Relaxed crystal structures

Sn2Sb2Te4S (P-3m1), relaxed in HSE06:
{"group": "P-3m1", "cell": {"a": 4.289, "c": 17.844}, "sites": [["Sn", "2d", "1/3", "2/3", 0.0887], ["Sb", "2c", 0, 0, 0.308], ["Te", "2d", "1/3", "2/3", 0.4011], ["Te", "2d", "1/3", "2/3", 0.8036], ["S", "1a", 0, 0, 0]]}

Ag2SnCl6 (R-3), relaxed in HSE06:
{"group": "R-3", "cell": {"a": 6.816, "c": 19.82}, "sites": [["Ag", "6c", 0, 0, 0.3301], ["Sn", "3a", 0, 0, 0], ["Cl", "18f", 0.0035, 0.2963, 0.0711]]}

Ag2SnCl6 (Pnnm), relaxed in HSE06:
{"group": "Pnnm", "cell": {"a": 6.466, "b": 6.702, "c": 11.319}, "sites": [["Ag", "4e", 0, 0, 0.1883], ["Sn", "2c", 0, 0.5, 0], ["Cl", "4g", 0.2236, 0.2105, 0], ["Cl", "8h", 0.2132, 0.6617, 0.1537]]}

Na2SnCl6 (Pnnm), relaxed in HSE06:
{"group": "Pnnm", "cell": {"a": 6.712, "b": 6.862, "c": 11.244}, "sites": [["Na", "4e", 0, 0, 0.1897], ["Sn", "2c", 0, 0.5, 0], ["Cl", "4g", 0.2068, 0.2089, 0], ["Cl", "8h", 0.2082, 0.6518, 0.1538]]}

CsSn2(AsO4)3 (R-3c), relaxed in HSE06:
{"group": "R-3c", "cell": {"a": 8.735, "c": 25.356}, "sites": [["Cs", "6b", 0, 0, 0], ["Sn", "12c", 0, 0, 0.1527], ["As", "18e", 0.278, 0, 0.25], ["O", "36f", 0.0339, 0.1959, 0.8978], ["O", "36f", 0.0806, 0.218, 0.1988]]}

CsSn2(AsO4)3 (R-3), relaxed in HSE06:
{"group": "R-3", "cell": {"a": 8.646, "c": 25.331}, "sites": [["Cs", "3a", 0, 0, 0], ["Cs", "3b", 0, 0, 0.5], ["Sn", "6c", 0, 0, 0.1499], ["Sn", "6c", 0, 0, 0.3453], ["As", "18f", 0.2793, -0.0028, 0.2506], ["O", "18f", 0.0152, 0.8247, 0.0985], ["O", "18f", 0.7884, 0.9267, 0.3947], ["O", "18f", 0.0603, 0.2167, 0.1953], ["O", "18f", 0.2218, 0.0945, 0.2982]]}
